Relaxed surfaces of Zr3O (P6322)

Miller indices refer to the conventional cell with roughly a = 5.7 Å, c = 5.2 Å. A slab's termination, or an adsorbate's site, needn't be the most stable one. Unless it was free, the lattice is the bulk crystal's, which may come from another functional.

A (11-23) slab (28 O and 84 Zr atoms), relaxed in r2SCAN with the first 34 atoms held:
112
Lattice="11.0808 0 0 2.4371 17.5614 0 0 0 25.3371" pbc="T T F"
O 7.146 7.153 11.192
O 2.824 15.934 11.192
Zr 0.968 0.476 11.827
Zr 10.665 3.395 11.797
Zr 9.196 6.38 11.797
Zr 7.727 9.257 11.827
Zr 6.343 12.176 11.797
Zr 4.874 15.161 11.797
O 11.246 7.353 11.93
O 6.924 16.134 11.93
Zr 5.125 2.522 12.034
Zr 11.884 11.303 12.034
Zr 3.656 5.399 12.063
Zr 2.186 8.384 12.063
Zr 10.415 14.18 12.063
Zr 8.945 17.165 12.063
O 7.146 1.699 12.669
O 2.824 10.48 12.669
Zr 9.196 0.926 13.274
Zr 7.727 3.803 13.303
Zr 6.343 6.722 13.274
Zr 4.874 9.707 13.274
Zr 3.405 12.584 13.303
Zr 13.102 15.503 13.274
O 11.246 1.899 13.407
O 6.924 10.68 13.407
Zr 2.186 2.93 13.54
Zr 11.884 5.849 13.51
Zr 10.415 8.726 13.54
Zr 8.945 11.711 13.54
Zr 7.562 14.63 13.51
Zr 6.093 17.507 13.54
O 2.824 5.026 14.145
O 9.583 13.807 14.145
Zr 1.158 4.213 7.77
Zr 8.036 12.967 7.788
O 4.748 15.085 7.817
Zr 6.558 16.026 7.765
Zr 2.644 1.342 7.902
Zr 10.931 7.172 7.914
Zr 9.399 10.049 7.861
O 4.868 0.556 8.17
O 11.604 9.34 8.187
Zr 2.555 8.685 8.82
Zr 5.211 2.616 8.941
Zr 3.719 5.54 8.932
Zr 11.953 11.382 8.939
Zr 10.504 14.316 8.938
Zr 9.313 17.482 8.858
Zr 5.19 13.475 9.041
O 8.844 0.681 9.09
Zr 10.719 1.743 9.078
Zr 9.46 4.651 9.099
O 4.523 9.46 9.07
Zr 6.392 10.504 9.059
Zr 3.742 16.339 9.133
Zr 8.045 7.66 9.157
O 11.442 3.815 9.782
O 7.13 12.588 9.77
Zr 3.966 0.051 10.325
Zr 2.395 3.025 10.322
Zr 10.741 8.854 10.339
Zr 9.153 11.8 10.326
Zr 7.739 14.714 10.338
O 4.464 4.029 10.435
Zr 0.977 5.907 10.377
O 11.22 12.806 10.443
Zr 5.122 7.974 10.534
Zr 11.89 16.746 10.535
Zr 7.911 2.09 10.558
Zr 6.474 5.101 10.586
Zr 3.574 10.866 10.559
Zr 2.156 13.851 10.61
Zr 11.643 13.073 14.727
Zr 6.379 1.333 14.782
Zr 4.859 4.299 14.751
Zr 3.401 7.123 14.792
Zr 2.054 10.12 14.774
Zr 10.177 15.906 14.815
O 6.934 5.246 14.897
O 2.622 14.027 14.897
Zr 0.815 0.377 14.962
Zr 10.36 3.216 14.999
Zr 8.997 6.268 15.012
Zr 7.554 9.166 14.997
Zr 6.071 11.992 15.009
Zr 4.672 15.057 15.016
O 9.606 8.355 15.568
O 5.289 17.147 15.554
Zr 3.395 1.667 16.236
Zr 1.871 4.614 16.178
Zr 8.707 13.331 16.206
Zr 11.705 7.665 16.274
O 2.595 8.499 16.256
Zr 10.089 10.431 16.297
Zr 7.375 16.458 16.265
O 9.355 17.307 16.259
Zr 7.611 3.797 16.401
Zr 6.179 6.732 16.408
Zr 3.289 12.573 16.394
Zr 12.95 15.538 16.398
Zr 8.73 0.827 16.517
Zr 4.402 9.598 16.479
O 9.45 2.836 17.15
O 5.121 11.577 17.166
Zr 0.5 2.038 17.426
Zr 5.86 13.83 17.436
Zr 10.23 5.008 17.471
O 9.085 11.766 17.519
Zr 8.754 7.867 17.551
Zr 7.233 10.907 17.569
Zr 4.485 16.757 17.564

A (21-32) slab (14 O and 42 Zr atoms), relaxed in r2SCAN with the first 21 atoms held:
56
Lattice="7.6767 0 0 0.6411 12.4217 0 0 0 25.8084" pbc="T T F"
Zr 1.693 4.444 10.996
Zr 6.945 6.478 11.056
O 1.521 6.692 11.277
Zr 3.773 6.855 11.538
Zr 1.307 8.943 11.508
Zr 3.427 11.455 12.02
Zr 5.893 9.367 12.05
O 5.359 5.407 12.281
Zr 7.931 11.832 12.503
Zr 4.866 1.445 12.562
O 7.118 1.659 12.784
Zr 1.693 1.822 13.045
Zr 6.904 3.91 13.015
Zr 1.348 6.422 13.527
Zr 3.814 4.334 13.557
O 3.279 0.374 13.788
Zr 5.852 6.799 14.009
Zr 3.427 8.834 14.069
O 5.679 9.048 14.29
Zr 5.466 11.299 14.522
Zr 7.931 9.211 14.551
Zr 0.788 1.581 7.68
Zr 3.889 12.073 7.723
Zr 2.831 4.02 8.134
O 5.051 4.325 8.111
Zr 5.292 2.067 8.243
Zr 7.294 4.406 8.554
Zr 4.837 6.523 8.619
Zr 1.746 6.919 9.048
Zr 6.857 9.028 9.078
O 1.228 3.042 9.295
Zr 3.799 9.409 9.557
Zr 1.387 11.545 9.567
O 3.582 11.717 9.827
Zr 2.796 1.563 10.057
Zr 5.814 11.842 10.062
Zr 7.35 1.994 10.544
Zr 4.868 4.105 10.512
O 7.446 10.441 10.726
Zr 6.883 1.35 15.026
Zr 2.351 11.736 15.029
O 1.862 7.743 15.275
Zr 3.698 1.74 15.556
Zr 1.418 3.805 15.602
O 3.705 4.031 15.881
Zr 3.404 6.232 15.936
Zr 5.941 3.99 16.046
Zr 7.912 6.653 16.378
Zr 5.478 8.909 16.58
O 7.62 2.725 16.726
Zr 2.34 9.136 16.893
Zr 7.648 11.087 17.031
Zr 1.121 1.117 17.378
O 2.188 11.314 17.363
Zr 4.371 11.514 17.4
O 6.029 10.483 18.074

A (11-23) slab (14 O and 42 Zr atoms), relaxed in r2SCAN with the first 17 atoms held:
56
Lattice="9.7867 0 0 4.8933 9.9418 0 0 0 25.2336" pbc="T T F"
O 6.524 9.571 11.192
Zr 3.23 1.127 11.797
Zr 6.557 1.127 11.797
Zr 9.787 1.079 11.827
O 3.262 3.395 11.93
Zr 9.787 5.712 12.034
Zr 3.23 5.664 12.063
Zr 6.557 5.664 12.063
O 11.418 7.162 12.669
Zr 9.787 8.612 13.303
Zr 6.557 8.66 13.274
Zr 13.017 8.66 13.274
O 8.156 0.987 13.407
Zr 1.663 3.256 13.54
Zr 4.893 3.303 13.51
Zr 8.123 3.256 13.54
O 6.524 4.754 14.145
O 3.24 0.973 7.813
Zr 3.195 3.012 7.765
Zr 6.596 2.993 7.791
Zr 9.754 2.952 7.897
O 11.439 4.612 8.168
Zr 6.488 5.815 8.931
Zr 9.741 5.822 8.946
Zr 3.113 6.132 8.858
Zr 4.877 0.661 9.046
Zr 8.069 0.442 9.074
Zr 1.672 0.616 9.127
O 13.086 8.233 9.085
O 6.526 2.018 9.774
Zr 4.893 3.501 10.337
Zr 8.129 3.486 10.34
Zr 11.491 3.575 10.325
O 8.147 5.779 10.448
Zr 4.903 8.117 10.537
Zr 11.403 8.018 10.562
Zr 8.095 8.054 10.613
Zr 4.897 6.206 14.803
Zr 8.07 6.266 14.756
Zr 11.403 6.316 14.781
O 8.141 8.539 14.906
Zr 6.587 0.77 14.997
Zr 3.245 0.903 15.028
Zr 9.818 0.896 14.958
O 1.641 2.377 15.556
Zr 6.454 3.711 16.177
Zr 9.802 3.78 16.241
Zr 3.182 3.947 16.274
O 3.292 6.085 16.262
Zr 6.446 8.548 16.398
Zr 9.748 8.503 16.401
Zr 12.908 8.191 16.516
O 11.426 9.725 17.149
Zr 8.186 1.345 17.414
Zr 4.917 1.439 17.47
Zr 1.628 1.483 17.566

A (21-32) slab (14 O and 42 Zr atoms), relaxed in r2SCAN with the first 21 atoms held:
56
Lattice="7.6767 0 0 0.6411 12.4217 0 0 0 25.3161" pbc="T T F"
Zr 7.931 11.832 10.735
Zr 4.866 1.445 10.795
O 7.118 1.659 11.016
Zr 6.904 3.91 11.247
Zr 1.693 1.822 11.277
Zr 3.814 4.334 11.789
Zr 1.348 6.422 11.759
O 3.279 0.374 12.02
Zr 5.852 6.799 12.242
Zr 3.427 8.834 12.301
O 5.679 9.048 12.523
Zr 7.931 9.211 12.784
Zr 5.466 11.299 12.754
Zr 6.945 1.389 13.266
Zr 2.375 11.723 13.296
O 1.841 7.763 13.527
Zr 3.773 1.766 13.748
Zr 1.348 3.801 13.808
O 3.6 4.015 14.029
Zr 5.852 4.178 14.29
Zr 3.386 6.266 14.261
O 1.265 2.96 7.778
O 3.619 11.775 7.937
Zr 1.443 11.499 8.018
Zr 3.877 9.473 8.066
Zr 2.697 1.575 8.222
Zr 5.825 11.846 8.439
Zr 7.352 1.964 8.762
Zr 4.821 3.952 8.882
O 7.493 10.482 9.006
Zr 1.629 4.431 9.188
Zr 6.886 6.453 9.388
O 1.428 6.661 9.443
Zr 1.332 8.886 9.638
Zr 3.657 6.789 9.814
Zr 5.992 9.289 10.23
Zr 3.454 11.464 10.291
O 5.322 5.404 10.509
Zr 5.509 8.745 14.746
Zr 7.971 6.676 14.787
O 7.444 2.731 15.039
Zr 2.28 9.143 15.239
Zr 7.529 11.229 15.436
O 2.172 11.411 15.529
Zr 1.304 1.238 15.718
Zr 4.414 11.437 15.81
Zr 5.877 1.652 16.201
Zr 3.387 3.759 16.254
O 5.981 10.033 16.556
Zr 7.884 4.149 16.678
Zr 5.496 6.19 16.733
Zr 2.294 6.527 17.134
O 7.743 6.326 17.194
Zr 7.485 8.556 17.157
Zr 4.292 8.941 17.574
Zr 1.977 10.959 17.65

A (20-21) slab (10 O and 30 Zr atoms), relaxed in r2SCAN with the first 13 atoms held:
40
Lattice="5.6503 0 0 2.8252 11.4876 0 0 0 25.6698" pbc="T T F"
Zr 1.865 3.326 11.131
Zr 0.904 0.266 11.529
Zr 4.69 8.695 11.927
Zr 3.786 5.677 12.238
O 2.825 9.884 12.451
Zr 4.746 2.617 12.636
O 5.65 6.838 12.82
Zr 6.611 11.045 13.034
Zr 7.515 8.027 13.344
Zr 6.555 4.968 13.743
Zr 1.865 1.909 14.141
Zr 3.786 10.378 14.451
O 5.65 3.098 14.665
Zr 7.308 10.789 7.7
Zr 6.492 7.73 8.127
O 2.742 0.35 8.151
Zr 1.781 4.71 8.358
O 2.677 8.968 8.366
Zr 1.023 1.481 8.659
Zr 4.595 10.002 8.885
Zr 3.548 7.099 9.29
Zr 4.762 4.043 9.731
Zr 3.78 0.989 10.02
O 2.849 5.187 10.231
Zr 7.525 9.457 10.467
O 5.632 2.139 10.563
Zr 6.619 6.325 10.848
Zr 4.709 7.236 14.823
O 2.851 0.04 15.094
Zr 3.762 4.236 15.203
Zr 4.719 1.217 15.537
Zr 6.388 9.576 15.96
Zr 1.809 6.639 16.423
Zr 6.548 3.672 16.666
O 5.527 7.712 16.922
Zr 1.81 0.668 16.975
Zr 3.669 8.95 17.139
O 2.804 4.65 17.295
Zr 4.518 5.917 17.597
Zr 3.845 2.807 17.906
